Relaxed structures from a DFT study of an adatom of Au on free-standing monolayer SnO

They can include metastable forms and reference structures, such as a clean host or a free molecule. Learned potentials proposed many of the starting structures, and made any amorphous part.

A slab (AuO50Sn50, charge +1), relaxed in HSE06:
101
Lattice="18.8887 0 0 0 18.8887 0 0 0 18" pbc="T T F"
Sn 17 17.006 7.031
Sn 16.791 2.06 7.457
Sn 17.209 13.052 7.455
Sn 13.052 16.796 7.456
Sn 2.059 17.209 7.456
Sn 13.151 1.883 7.606
Sn 1.887 1.958 7.6
Sn 1.955 13.228 7.605
Sn 13.229 13.152 7.599
Sn 9.584 1.824 7.708
Sn 5.844 1.888 7.722
Sn 1.827 5.526 7.705
Sn 5.739 5.553 7.665
Sn 9.56 5.739 7.666
Sn 13.221 5.84 7.725
Sn 1.887 9.27 7.725
Sn 5.549 9.376 7.666
Sn 9.374 9.563 7.664
Sn 13.288 9.583 7.705
Sn 9.271 13.222 7.722
Sn 5.524 13.286 7.707
Sn 16.881 5.732 7.776
Sn 17.12 9.373 7.777
Sn 9.377 16.879 7.776
Sn 5.735 17.116 7.776
O 17.153 15.129 8.222
O 15.126 16.85 8.227
O 18.873 17.157 8.227
O 16.846 18.877 8.232
O 18.646 1.902 8.615
O 15.36 13.212 8.618
O 1.896 15.359 8.621
O 13.211 18.644 8.624
O 3.821 1.917 8.693
O 13.19 3.817 8.698
O 1.913 11.295 8.696
O 11.297 13.193 8.692
O 1.792 0.127 8.799
O 14.983 1.791 8.804
O 9.642 3.798 8.765
O 16.769 3.802 8.836
O 3.8 5.469 8.765
O 7.695 5.659 8.809
O 5.656 7.42 8.806
O 9.455 7.698 8.807
O 7.416 9.459 8.805
O 11.316 9.644 8.763
O 5.465 11.316 8.768
O 17.231 11.307 8.831
O 0.123 13.325 8.804
O 13.323 14.985 8.796
O 11.309 16.769 8.833
O 3.803 17.229 8.833
O 11.445 1.793 8.94
O 7.782 1.889 8.903
O 1.798 3.663 8.935
O 5.826 3.717 8.935
O 18.783 5.551 8.877
O 11.392 5.825 8.94
O 1.89 7.328 8.9
O 13.221 7.781 8.901
O 3.714 9.289 8.939
O 15.22 9.554 8.88
O 9.289 11.395 8.939
O 13.321 11.448 8.933
O 7.33 13.22 8.898
O 3.659 13.318 8.938
O 5.553 15.216 8.882
O 9.556 18.779 8.88
O 5.786 0.12 9.009
O 14.987 5.783 9.011
O 17.001 7.552 9.023
O 0.122 9.324 9.014
O 9.328 14.985 9.011
O 7.556 16.996 9.022
Sn 15.342 15.149 9.537
Sn 18.849 15.346 9.537
Sn 15.149 18.658 9.545
Sn 18.66 18.855 9.544
Sn 3.772 0.143 10.008
Sn 3.821 3.699 9.998
Sn 18.737 3.668 9.981
Sn 7.744 3.799 10.017
Sn 11.41 3.818 10.001
Sn 14.967 3.77 10.012
Sn 3.799 7.368 10.017
Sn 7.555 7.559 9.963
Sn 11.312 7.746 10.016
Sn 0.141 11.339 10.012
Sn 3.696 11.294 10.001
Sn 7.368 11.314 10.016
Sn 11.296 11.413 9.998
Sn 15.267 11.44 9.981
Sn 11.343 14.966 10.008
Sn 3.668 15.266 9.983
Sn 11.44 18.733 9.984
Sn 7.685 0.034 10.126
Sn 0.037 7.422 10.126
Sn 15.075 7.683 10.126
Sn 7.427 15.072 10.126
Au 17.002 16.985 10.969

A slab (AuO50Sn50, net moment 1 μB), relaxed in HSE06:
101
Lattice="18.8887 0 0 0 18.8887 0 0 0 18" pbc="T T F"
Sn 1.738 17.151 7.027
Sn 5.768 1.792 7.221
Sn 1.816 2.022 7.178
Sn 17.102 13.121 7.221
Sn 1.836 13.205 7.185
Sn 5.681 17.057 7.182
Sn 16.871 17.069 7.176
Sn 9.561 1.778 7.277
Sn 13.17 1.931 7.296
Sn 16.856 2.03 7.276
Sn 1.981 5.593 7.306
Sn 5.764 5.575 7.274
Sn 9.388 5.713 7.265
Sn 16.953 5.721 7.299
Sn 13.085 5.806 7.277
Sn 1.997 9.318 7.315
Sn 17.111 9.331 7.281
Sn 5.6 9.492 7.295
Sn 13.175 9.506 7.265
Sn 9.284 9.605 7.273
Sn 13.313 13.127 7.271
Sn 9.391 13.289 7.292
Sn 5.521 13.365 7.257
Sn 9.567 16.891 7.309
Sn 13.297 16.903 7.3
O 1.749 15.247 8.133
O 3.642 17.145 8.131
O 3.791 1.867 8.239
O 17.027 15.096 8.241
O 1.752 0.14 8.258
O 16.86 0.114 8.346
O 18.771 2.03 8.348
O 9.482 3.736 8.33
O 15.152 9.413 8.332
O 1.934 11.279 8.34
O 11.367 13.181 8.347
O 7.606 16.958 8.337
O 18.753 17.136 8.26
O 7.703 1.729 8.408
O 5.82 3.615 8.407
O 13.085 3.912 8.39
O 0.03 5.637 8.377
O 14.973 5.806 8.397
O 5.71 7.517 8.353
O 9.298 7.698 8.362
O 11.19 9.595 8.362
O 17.162 11.189 8.412
O 5.511 11.485 8.379
O 15.275 13.07 8.402
O 7.398 13.377 8.379
O 5.51 15.283 8.446
O 13.253 18.852 8.371
O 14.977 2.018 8.51
O 1.921 3.756 8.525
O 16.865 3.911 8.51
O 3.939 5.513 8.455
O 7.594 5.625 8.527
O 11.191 5.806 8.484
O 2.044 7.401 8.509
O 13.083 7.703 8.482
O 0.151 9.287 8.468
O 7.404 9.591 8.509
O 13.262 11.3 8.528
O 9.294 11.485 8.506
O 0.059 13.195 8.456
O 3.609 13.376 8.453
O 13.374 14.948 8.454
O 11.485 16.841 8.498
O 15.135 16.963 8.518
O 9.601 18.738 8.463
O 5.693 18.836 8.454
O 11.372 1.856 8.554
O 17.029 7.52 8.557
O 3.825 9.403 8.579
O 9.479 15.064 8.574
Sn 3.642 0.004 9.439
Sn 0 15.246 9.442
Sn 3.552 15.339 9.408
Sn 18.842 0.047 9.488
Sn 15.083 0.041 9.599
Sn 3.877 3.64 9.568
Sn 7.653 3.668 9.58
Sn 11.274 3.835 9.6
Sn 18.841 3.806 9.603
Sn 14.968 3.918 9.613
Sn 3.901 7.446 9.639
Sn 0.08 7.454 9.642
Sn 7.51 7.602 9.599
Sn 15.051 7.62 9.603
Sn 11.184 7.707 9.582
Sn 15.22 11.242 9.58
Sn 0.099 11.267 9.583
Sn 3.717 11.404 9.603
Sn 11.284 11.384 9.597
Sn 7.398 11.489 9.606
Sn 11.438 14.988 9.633
Sn 15.249 15.01 9.566
Sn 7.481 15.174 9.599
Sn 7.623 18.792 9.579
Sn 11.435 18.803 9.636
Au 1.887 17.007 10.973

A slab (AuO50Sn50, net moment 1 μB), relaxed in HSE06:
101
Lattice="18.8887 0 0 0 18.8887 0 0 0 18" pbc="T T F"
Sn 17.144 16.935 7.029
Sn 16.978 1.971 7.197
Sn 1.795 2.063 7.235
Sn 17.129 13.118 7.187
Sn 13.181 13.333 7.231
Sn 13.218 16.93 7.189
Sn 1.995 17.048 7.173
Sn 9.518 1.806 7.296
Sn 13.307 1.766 7.268
Sn 5.641 2.002 7.278
Sn 5.765 5.627 7.271
Sn 9.605 5.592 7.274
Sn 13.221 5.691 7.302
Sn 1.802 5.751 7.29
Sn 16.841 5.801 7.321
Sn 5.762 9.348 7.277
Sn 1.925 9.35 7.299
Sn 9.47 9.507 7.268
Sn 16.931 9.499 7.313
Sn 13.141 9.61 7.284
Sn 1.993 13.126 7.274
Sn 5.626 13.227 7.298
Sn 9.298 13.365 7.286
Sn 5.57 17.131 7.31
Sn 9.323 17.061 7.324
O 15.256 16.888 8.144
O 17.182 15.039 8.225
O 17.09 18.84 8.156
O 1.847 0.133 8.282
O 3.794 5.682 8.323
O 9.571 7.54 8.345
O 15.189 13.263 8.256
O 1.988 15.095 8.292
O 0.123 16.989 8.266
O 11.293 16.98 8.343
O 11.463 1.725 8.437
O 7.585 1.92 8.382
O 18.785 2.003 8.424
O 3.675 2.09 8.372
O 9.614 3.662 8.445
O 13.285 3.681 8.356
O 16.869 3.872 8.384
O 7.744 5.58 8.402
O 18.722 5.797 8.429
O 13.143 7.684 8.361
O 3.883 9.294 8.414
O 18.874 9.416 8.401
O 5.709 11.247 8.389
O 9.364 11.462 8.388
O 0.135 13.126 8.416
O 11.215 13.399 8.354
O 5.551 15.189 8.385
O 13.343 18.706 8.437
O 5.55 0.186 8.473
O 15.187 1.784 8.466
O 5.716 3.827 8.532
O 1.755 3.937 8.487
O 5.819 7.442 8.474
O 16.83 7.687 8.529
O 7.648 9.4 8.479
O 11.285 9.604 8.505
O 14.984 9.622 8.457
O 1.992 11.189 8.458
O 17.031 11.344 8.506
O 13.131 11.548 8.459
O 3.816 13.143 8.537
O 7.427 13.295 8.524
O 13.254 15.149 8.48
O 9.272 15.231 8.523
O 3.718 17.128 8.523
O 7.39 17.133 8.499
O 11.435 5.621 8.552
O 14.981 5.752 8.579
O 1.873 7.531 8.568
O 9.424 18.879 8.564
Sn 15.296 15.136 9.436
Sn 15.295 18.7 9.432
Sn 0.057 15.156 9.479
Sn 18.854 18.854 9.451
Sn 7.477 0.105 9.644
Sn 3.655 0.174 9.575
Sn 11.451 3.671 9.61
Sn 7.664 3.754 9.602
Sn 15.078 3.752 9.611
Sn 3.733 3.884 9.59
Sn 18.758 3.875 9.594
Sn 3.852 7.479 9.606
Sn 7.703 7.488 9.585
Sn 11.347 7.617 9.602
Sn 18.809 7.61 9.646
Sn 14.963 7.697 9.646
Sn 3.855 11.214 9.611
Sn 0.067 11.291 9.609
Sn 7.541 11.342 9.606
Sn 11.246 11.514 9.588
Sn 15.077 11.489 9.581
Sn 3.734 15.14 9.597
Sn 7.399 15.202 9.648
Sn 11.289 15.18 9.589
Sn 11.404 18.789 9.611
Au 17.022 17.001 10.971

A slab (AuO50Sn50, charge -1), relaxed in HSE06:
101
Lattice="18.8887 0 0 0 18.8887 0 0 0 18" pbc="T T F"
Sn 2.063 13.037 6.894
Sn 1.745 1.947 7.045
Sn 9.479 1.869 7.033
Sn 5.508 2.006 7.016
Sn 9.596 5.457 7.022
Sn 5.683 5.611 7.014
Sn 13.299 5.595 7.034
Sn 1.767 5.805 7.016
Sn 16.903 5.807 7.022
Sn 5.871 9.251 6.989
Sn 9.503 9.342 7.023
Sn 1.942 9.442 6.999
Sn 13.073 9.518 7.016
Sn 16.875 9.602 7.014
Sn 5.763 13.162 6.998
Sn 17.035 13.204 7.035
Sn 9.357 13.331 7.028
Sn 5.537 17.117 7.004
Sn 9.326 17.166 7.015
Sn 13.437 1.726 7.086
Sn 17.055 1.824 7.067
Sn 13.079 13.351 7.057
Sn 1.884 16.877 7.051
Sn 13.262 16.996 7.06
Sn 17.173 16.792 7.171
O 0.128 12.845 7.749
O 2.236 14.913 7.852
O 3.967 9.286 8.037
O 5.907 11.143 8.044
O 1.807 0.057 8.138
O 11.494 1.77 8.112
O 7.467 1.974 8.058
O 16.958 3.858 8.067
O 7.672 5.479 8.081
O 3.701 5.747 8.083
O 9.593 7.33 8.111
O 13.154 7.564 8.091
O 18.828 9.557 8.064
O 9.406 11.346 8.05
O 5.638 15.175 8.053
O 9.292 15.305 8.142
O 11.25 17.137 8.086
O 5.5 0.17 8.166
O 3.595 2.041 8.198
O 13.423 3.633 8.161
O 1.722 3.951 8.163
O 11.494 5.469 8.234
O 18.74 5.864 8.187
O 16.854 7.755 8.18
O 14.912 9.577 8.153
O 12.994 11.437 8.152
O 4.042 13.013 8.245
O 14.922 13.284 8.172
O 15.243 16.838 8.185
O 3.714 17.079 8.232
O 7.4 17.19 8.172
O 17.166 18.72 8.185
O 9.37 0.115 8.287
O 15.31 1.75 8.338
O 18.815 1.97 8.299
O 9.573 3.621 8.305
O 5.563 3.839 8.274
O 15.088 5.741 8.28
O 5.82 7.385 8.253
O 1.834 7.662 8.255
O 7.744 9.24 8.267
O 11.252 9.422 8.304
O 2.106 11.174 8.272
O 16.844 11.414 8.259
O 7.542 13.274 8.28
O 11.149 13.375 8.256
O 13.077 15.227 8.265
O 13.377 18.76 8.328
O 17.098 14.877 8.454
O 0.182 16.822 8.45
Sn 0.078 11.388 9.244
Sn 3.788 15.002 9.25
Sn 3.639 0.078 9.339
Sn 7.413 0.139 9.329
Sn 7.557 3.724 9.339
Sn 3.629 3.895 9.337
Sn 18.781 3.908 9.335
Sn 7.713 7.349 9.339
Sn 3.82 7.54 9.314
Sn 11.378 7.453 9.344
Sn 15.003 7.682 9.334
Sn 18.786 7.736 9.327
Sn 3.994 11.159 9.31
Sn 7.631 11.26 9.318
Sn 11.2 11.403 9.348
Sn 14.949 11.439 9.337
Sn 7.438 15.238 9.315
Sn 11.188 15.27 9.346
Sn 11.503 3.613 9.362
Sn 15.211 3.753 9.37
Sn 15.313 18.693 9.432
Sn 11.364 18.881 9.36
Sn 15.084 15.067 9.455
Sn 0.044 18.837 9.458
Sn 18.725 15.207 9.81
Au 17.068 16.894 11.106

A slab (AuO50Sn50, charge -1), relaxed in HSE06:
101
Lattice="18.8887 0 0 0 18.8887 0 0 0 18" pbc="T T F"
Sn 1.931 1.83 7.033
Sn 5.526 1.874 7.005
Sn 9.315 1.905 7.013
Sn 13.305 1.897 7.042
Sn 17.171 1.89 7.045
Sn 13.238 5.508 7.007
Sn 9.374 5.579 7.004
Sn 17.083 5.664 7.009
Sn 1.925 5.803 7.01
Sn 5.612 5.767 7.003
Sn 13.184 9.339 7.013
Sn 9.549 9.376 7.004
Sn 16.874 9.433 7.01
Sn 5.77 9.521 7.005
Sn 1.855 9.565 7.007
Sn 1.803 13.167 7.035
Sn 5.778 13.171 7.01
Sn 16.85 13.227 7.044
Sn 9.585 13.265 7.008
Sn 13.204 13.329 7.043
Sn 1.896 16.842 7.04
Sn 5.647 16.889 7.009
Sn 9.422 17.098 7.009
Sn 13.24 17.162 7.047
Sn 17.027 17.007 7.108
O 11.255 1.93 8.072
O 15.267 1.959 8.099
O 5.534 3.846 8.083
O 1.969 3.879 8.079
O 11.286 5.498 8.103
O 15.176 5.562 8.115
O 13.199 7.357 8.148
O 18.779 9.514 8.103
O 3.834 9.577 8.071
O 9.61 11.308 8.087
O 13.159 11.292 8.069
O 3.838 13.123 8.074
O 18.741 13.116 8.103
O 9.517 15.206 8.125
O 13.157 15.282 8.125
O 11.3 17.191 8.149
O 1.992 18.758 8.075
O 5.56 18.804 8.097
O 9.314 0.084 8.211
O 0.158 1.907 8.248
O 7.352 1.895 8.175
O 9.285 3.734 8.226
O 17.185 3.806 8.175
O 7.464 5.681 8.173
O 0.087 5.782 8.188
O 3.771 5.85 8.215
O 9.465 7.443 8.152
O 16.969 7.546 8.179
O 1.894 7.748 8.19
O 5.707 7.684 8.181
O 11.373 9.305 8.25
O 14.989 9.339 8.218
O 7.706 9.446 8.166
O 5.833 11.345 8.239
O 16.794 11.301 8.162
O 7.743 13.211 8.161
O 1.883 14.95 8.235
O 5.752 14.991 8.199
O 16.927 15.099 8.245
O 3.795 16.801 8.187
O 7.524 16.99 8.175
O 15.123 17.108 8.241
O 17.129 0.027 8.252
O 13.235 0.128 8.27
O 3.741 1.876 8.299
O 13.254 3.705 8.296
O 1.841 11.346 8.299
O 11.385 13.293 8.293
O 14.983 13.25 8.26
O 0.048 16.906 8.258
Sn 11.303 0.118 9.333
Sn 11.28 3.708 9.332
Sn 15.229 3.734 9.332
Sn 0.138 3.816 9.33
Sn 7.398 3.782 9.323
Sn 3.746 3.851 9.327
Sn 11.337 7.392 9.322
Sn 15.082 7.444 9.323
Sn 7.587 7.564 9.328
Sn 3.795 7.724 9.324
Sn 18.875 7.652 9.323
Sn 7.732 11.335 9.323
Sn 11.389 11.31 9.332
Sn 14.974 11.322 9.334
Sn 18.755 11.343 9.327
Sn 3.824 11.355 9.328
Sn 3.79 14.956 9.331
Sn 7.638 15.099 9.323
Sn 11.361 15.253 9.334
Sn 3.744 18.778 9.325
Sn 7.43 18.887 9.323
Sn 15.266 0.022 9.464
Sn 18.771 15.09 9.464
Sn 15.111 15.255 9.462
Sn 0.041 18.761 9.466
Au 17.035 17.01 10.997

A slab (AuO50Sn50, charge -1), relaxed in HSE06:
101
Lattice="18.8887 0 0 0 18.8887 0 0 0 18" pbc="T T F"
Sn 16.811 2.077 6.899
Sn 5.766 1.744 7.046
Sn 9.587 1.756 7.019
Sn 1.789 1.896 7.05
Sn 13.201 1.94 7.005
Sn 2.014 5.517 7.011
Sn 5.814 5.52 7.014
Sn 9.402 5.705 7.018
Sn 16.938 5.732 7.011
Sn 13.027 5.867 6.999
Sn 2.05 9.299 7.014
Sn 17.123 9.328 7.024
Sn 5.64 9.48 7.03
Sn 13.147 9.504 7.021
Sn 9.255 9.617 7.023
Sn 13.333 13.073 7.008
Sn 17.153 13.088 7.042
Sn 9.385 13.281 7.029
Sn 9.589 16.871 7.016
Sn 13.386 16.865 7.005
Sn 16.997 17.063 7.025
Sn 1.879 13.261 7.052
Sn 5.489 13.419 7.075
Sn 5.613 17.044 7.056
Sn 1.696 17.19 7.159
O 16.624 0.148 7.757
O 18.706 2.248 7.828
O 13.041 3.963 8.045
O 3.883 1.816 8.137
O 9.529 3.71 8.065
O 0.064 5.61 8.06
O 14.917 5.885 8.058
O 5.763 7.478 8.064
O 9.277 7.706 8.087
O 0.198 9.26 8.15
O 15.148 9.393 8.054
O 11.141 9.613 8.103
O 2.011 11.236 8.066
O 5.526 11.485 8.114
O 15.259 13.002 8.149
O 11.37 13.147 8.068
O 7.402 13.4 8.138
O 17.085 14.949 8.142
O 7.641 16.927 8.061
O 13.322 18.815 8.057
O 7.753 1.711 8.188
O 5.865 3.607 8.185
O 3.974 5.493 8.155
O 2.082 7.368 8.181
O 17.178 11.136 8.225
O 13.383 14.904 8.152
O 1.731 15.255 8.166
O 11.536 16.823 8.17
O 15.203 16.854 8.243
O 3.622 17.171 8.176
O 9.646 18.708 8.174
O 11.423 1.822 8.27
O 14.924 2.103 8.276
O 1.992 3.706 8.254
O 16.785 4.016 8.273
O 7.642 5.593 8.287
O 11.163 5.835 8.269
O 17.054 7.513 8.285
O 13.032 7.746 8.266
O 3.879 9.355 8.285
O 7.401 9.591 8.288
O 13.244 11.259 8.298
O 9.266 11.499 8.257
O 0.12 13.085 8.272
O 3.631 13.367 8.323
O 9.521 15.056 8.284
O 5.521 15.292 8.32
O 5.774 18.802 8.29
O 1.738 0.203 8.449
O 18.677 17.124 8.441
Sn 15.157 0.076 9.241
Sn 3.895 3.641 9.337
Sn 7.699 3.641 9.338
Sn 11.305 3.821 9.32
Sn 18.79 3.769 9.258
Sn 14.921 3.98 9.325
Sn 0.13 7.412 9.323
Sn 3.925 7.401 9.329
Sn 7.515 7.581 9.34
Sn 15.048 7.62 9.323
Sn 11.143 7.733 9.343
Sn 0.163 11.178 9.336
Sn 15.218 11.2 9.339
Sn 11.266 11.387 9.341
Sn 11.477 14.982 9.326
Sn 15.248 14.961 9.325
Sn 7.703 18.754 9.335
Sn 11.511 18.762 9.323
Sn 3.757 0.048 9.449
Sn 3.75 11.355 9.354
Sn 7.386 11.504 9.358
Sn 18.853 15.103 9.439
Sn 7.526 15.183 9.359
Sn 3.581 15.313 9.418
Sn 0.123 18.74 9.808
Au 1.799 17.075 11.101

A slab (AuO50Sn50, charge -2, net moment 1 μB), relaxed in HSE06:
101
Lattice="18.8887 0 0 0 18.8887 0 0 0 18" pbc="T T F"
Sn 16.825 2.062 6.798
Sn 13.154 1.959 6.968
Sn 1.999 5.528 6.982
Sn 5.777 5.564 7.033
Sn 9.394 5.723 7.048
Sn 16.93 5.715 6.966
Sn 13.041 5.85 6.987
Sn 1.921 9.357 6.992
Sn 5.625 9.521 6.99
Sn 13.187 9.495 7.047
Sn 9.331 9.563 6.998
Sn 13.336 13.112 7.034
Sn 9.368 13.243 6.99
Sn 5.514 13.363 7.008
Sn 13.348 16.886 6.983
Sn 9.527 16.95 6.991
Sn 9.538 1.808 7.063
Sn 1.86 1.854 7.057
Sn 17.088 9.346 7.064
Sn 1.787 13.335 7.147
Sn 17.036 17.04 7.062
Sn 5.564 17.097 7.147
Sn 5.745 1.739 7.156
Sn 17.152 13.162 7.155
Sn 1.736 17.16 7.374
O 16.613 0.15 7.679
O 18.746 2.279 7.657
O 13.042 3.959 8.038
O 0.043 5.59 8.008
O 14.931 5.831 8.042
O 13.277 18.841 8.01
O 9.491 3.767 8.131
O 2.022 7.389 8.133
O 5.705 7.549 8.066
O 9.33 7.688 8.135
O 15.144 9.395 8.141
O 11.223 9.564 8.122
O 1.811 11.253 8.077
O 3.652 13.154 8.08
O 11.351 13.169 8.06
O 7.481 13.267 8.149
O 5.735 15.225 8.074
O 11.483 16.853 8.135
O 7.642 17.059 8.088
O 3.881 1.846 8.246
O 14.905 2.094 8.181
O 2.005 3.716 8.215
O 5.837 3.661 8.222
O 16.789 3.959 8.183
O 3.94 5.55 8.161
O 0.102 9.227 8.189
O 3.777 9.422 8.171
O 7.465 9.546 8.181
O 5.598 11.397 8.159
O 9.35 11.415 8.198
O 15.239 13.066 8.229
O 13.338 14.949 8.164
O 17.044 15.03 8.247
O 9.463 15.083 8.17
O 15.163 16.893 8.21
O 9.655 18.78 8.171
O 7.736 1.758 8.277
O 11.402 1.877 8.272
O 7.599 5.659 8.288
O 11.192 5.826 8.257
O 17.014 7.469 8.263
O 13.082 7.699 8.258
O 17.139 11.165 8.262
O 13.255 11.289 8.288
O 1.75 0.221 8.538
O 0.031 13.162 8.474
O 1.742 15.232 8.458
O 3.67 17.155 8.456
O 18.675 17.15 8.536
O 5.746 18.855 8.47
Sn 15.16 0.106 9.176
Sn 18.781 3.712 9.174
Sn 11.316 3.84 9.332
Sn 14.943 3.937 9.272
Sn 0.096 7.373 9.302
Sn 3.857 7.491 9.283
Sn 7.497 7.637 9.323
Sn 15.059 7.563 9.333
Sn 3.715 11.395 9.277
Sn 7.439 11.439 9.331
Sn 11.267 11.387 9.322
Sn 11.394 15.017 9.282
Sn 7.49 15.154 9.275
Sn 11.499 18.787 9.301
Sn 3.859 3.708 9.364
Sn 7.661 3.707 9.382
Sn 11.193 7.708 9.355
Sn 0.102 11.19 9.408
Sn 15.197 11.234 9.383
Sn 15.181 15.041 9.366
Sn 7.709 18.781 9.41
Sn 3.739 0.111 9.619
Sn 18.783 15.163 9.62
Sn 3.458 15.44 9.82
Sn 0.065 18.832 9.899
Au 1.763 17.133 11.202

A slab (AuO50Sn50, charge -2, net moment 1 μB), relaxed in HSE06:
101
Lattice="18.8887 0 0 0 18.8887 0 0 0 18" pbc="T T F"
Sn 1.986 13.13 6.906
Sn 16.893 13.157 6.886
Sn 9.482 5.441 7.033
Sn 5.605 5.639 7.026
Sn 1.811 5.832 7.032
Sn 16.993 5.802 7.049
Sn 5.845 9.336 7.007
Sn 9.467 9.302 7.025
Sn 13.037 9.394 6.989
Sn 1.927 9.559 7.009
Sn 16.92 9.59 7.003
Sn 5.825 13.222 7.042
Sn 9.414 13.327 7.037
Sn 13.039 13.288 6.993
Sn 5.579 17.088 7.043
Sn 13.286 17.099 7.045
Sn 9.4 17.2 7.035
Sn 13.447 1.831 7.121
Sn 17.097 1.803 7.123
Sn 1.783 1.854 7.082
Sn 5.445 1.923 7.065
Sn 9.448 1.925 7.058
Sn 13.315 5.586 7.056
Sn 1.825 16.794 7.139
Sn 17.148 16.799 7.162
O 0.005 12.811 7.549
O 9.441 11.316 8.026
O 11.462 1.904 8.114
O 7.406 1.956 8.083
O 1.806 3.946 8.128
O 17.032 3.875 8.119
O 7.533 5.482 8.111
O 9.49 7.275 8.136
O 3.937 9.403 8.052
O 14.908 9.487 8.067
O 18.868 9.625 8.093
O 5.935 11.19 8.099
O 12.923 11.287 8.053
O 14.798 13.142 8.143
O 2.125 14.865 8.097
O 16.803 14.899 8.069
O 5.763 15.206 8.102
O 13.087 15.238 8.097
O 9.392 15.309 8.129
O 11.291 17.201 8.143
O 5.502 0.088 8.243
O 5.472 3.805 8.226
O 11.421 5.45 8.154
O 3.703 5.805 8.159
O 18.83 5.873 8.222
O 5.772 7.473 8.223
O 13.139 7.488 8.165
O 1.859 7.735 8.226
O 16.944 7.766 8.198
O 2.106 11.35 8.237
O 16.792 11.377 8.246
O 3.734 16.979 8.241
O 15.177 16.989 8.196
O 7.503 17.213 8.181
O 1.816 18.827 8.168
O 13.335 0.012 8.329
O 9.405 0.183 8.291
O 3.577 1.941 8.309
O 0.009 1.988 8.294
O 13.436 3.72 8.255
O 15.164 5.767 8.258
O 7.737 9.263 8.284
O 11.196 9.301 8.299
O 4.14 13.106 8.281
O 7.633 13.282 8.311
O 11.203 13.333 8.272
O 17.153 18.795 8.288
O 15.313 1.831 8.361
O 9.458 3.66 8.362
O 0.072 16.794 8.476
Sn 18.867 11.542 9.196
Sn 18.871 3.892 9.34
Sn 7.634 7.369 9.347
Sn 11.316 7.386 9.347
Sn 3.799 7.634 9.321
Sn 15.05 7.673 9.325
Sn 18.846 7.79 9.337
Sn 3.975 11.268 9.319
Sn 7.675 11.273 9.333
Sn 11.215 11.329 9.318
Sn 14.889 11.353 9.284
Sn 3.819 15.014 9.349
Sn 15.126 15.047 9.336
Sn 7.547 15.258 9.333
Sn 11.297 15.275 9.312
Sn 7.445 0.133 9.352
Sn 11.385 0.084 9.373
Sn 7.45 3.719 9.351
Sn 11.452 3.676 9.378
Sn 15.27 3.792 9.404
Sn 3.612 3.872 9.36
Sn 3.62 18.849 9.401
Sn 15.303 18.744 9.468
Sn 0.038 18.753 9.543
Sn 0.164 15.395 10.174
Au 16.982 16.846 11.114

A slab (AuO50Sn50, charge +2, net moment 1 μB), relaxed in rev-vdW-DF2:
101
Lattice="19.0771 0 0 0 19.0771 0 0 0 18" pbc="T T F"
Sn 17.168 17.166 7.031
Sn 16.953 2.17 7.674
Sn 17.383 13.083 7.672
Sn 13.086 16.951 7.672
Sn 2.173 17.38 7.674
Sn 13.262 1.927 7.896
Sn 1.93 1.994 7.894
Sn 1.998 13.328 7.895
Sn 13.331 13.258 7.893
Sn 5.781 5.592 7.977
Sn 9.664 5.777 7.977
Sn 5.595 9.476 7.977
Sn 9.479 9.661 7.976
Sn 9.668 1.825 8.052
Sn 5.911 1.882 8.073
Sn 1.829 5.589 8.051
Sn 13.374 5.907 8.074
Sn 1.885 9.346 8.073
Sn 13.432 9.663 8.051
Sn 5.592 13.429 8.052
Sn 9.349 13.37 8.073
Sn 17.047 5.826 8.156
Sn 17.291 9.427 8.156
Sn 9.431 17.044 8.156
Sn 5.83 17.286 8.156
O 17.309 15.276 8.273
O 15.279 17.024 8.274
O 19.057 17.307 8.276
O 17.026 19.054 8.277
O 18.803 1.9 8.882
O 15.535 13.353 8.883
O 1.902 15.532 8.886
O 13.357 18.799 8.883
O 3.835 1.903 9.027
O 13.353 3.831 9.028
O 1.907 11.424 9.026
O 11.426 13.349 9.025
O 1.768 0.089 9.059
O 15.167 1.764 9.063
O 9.743 3.817 9.116
O 3.82 5.514 9.115
O 7.761 5.699 9.122
O 5.702 7.496 9.121
O 9.558 7.758 9.121
O 7.499 9.555 9.121
O 11.44 9.739 9.114
O 5.516 11.437 9.115
O 0.092 13.49 9.059
O 13.492 15.163 9.058
O 16.934 3.835 9.162
O 17.403 11.418 9.16
O 11.422 16.93 9.161
O 3.839 17.399 9.161
O 11.584 1.793 9.277
O 7.854 1.899 9.275
O 1.797 3.672 9.276
O 5.863 3.735 9.288
O 18.968 5.603 9.273
O 11.522 5.86 9.289
O 1.903 7.402 9.273
O 13.357 7.851 9.275
O 3.737 9.394 9.289
O 15.37 9.649 9.273
O 9.397 11.519 9.289
O 13.465 11.58 9.275
O 7.406 13.354 9.274
O 3.676 13.462 9.277
O 5.608 15.366 9.274
O 9.654 18.964 9.274
O 5.837 0.119 9.428
O 15.138 5.833 9.428
O 0.123 9.42 9.428
O 9.424 15.133 9.427
O 17.17 7.626 9.466
O 7.631 17.165 9.467
Sn 15.537 15.342 9.621
Sn 18.99 15.535 9.623
Sn 15.345 18.796 9.624
Sn 18.8 18.989 9.625
Sn 18.915 3.678 10.341
Sn 7.63 7.627 10.296
Sn 15.424 11.574 10.341
Sn 3.683 15.421 10.343
Sn 11.578 18.91 10.342
Sn 3.796 0.132 10.377
Sn 3.854 3.725 10.364
Sn 7.815 3.846 10.384
Sn 15.125 3.793 10.378
Sn 11.531 3.85 10.366
Sn 3.849 7.441 10.384
Sn 11.411 7.812 10.384
Sn 3.728 11.403 10.365
Sn 7.445 11.408 10.384
Sn 0.135 11.461 10.376
Sn 11.407 11.528 10.364
Sn 11.465 15.121 10.376
Sn 7.767 0.05 10.56
Sn 0.055 7.489 10.559
Sn 15.206 7.763 10.559
Sn 7.494 15.202 10.559
Au 17.166 17.163 10.969
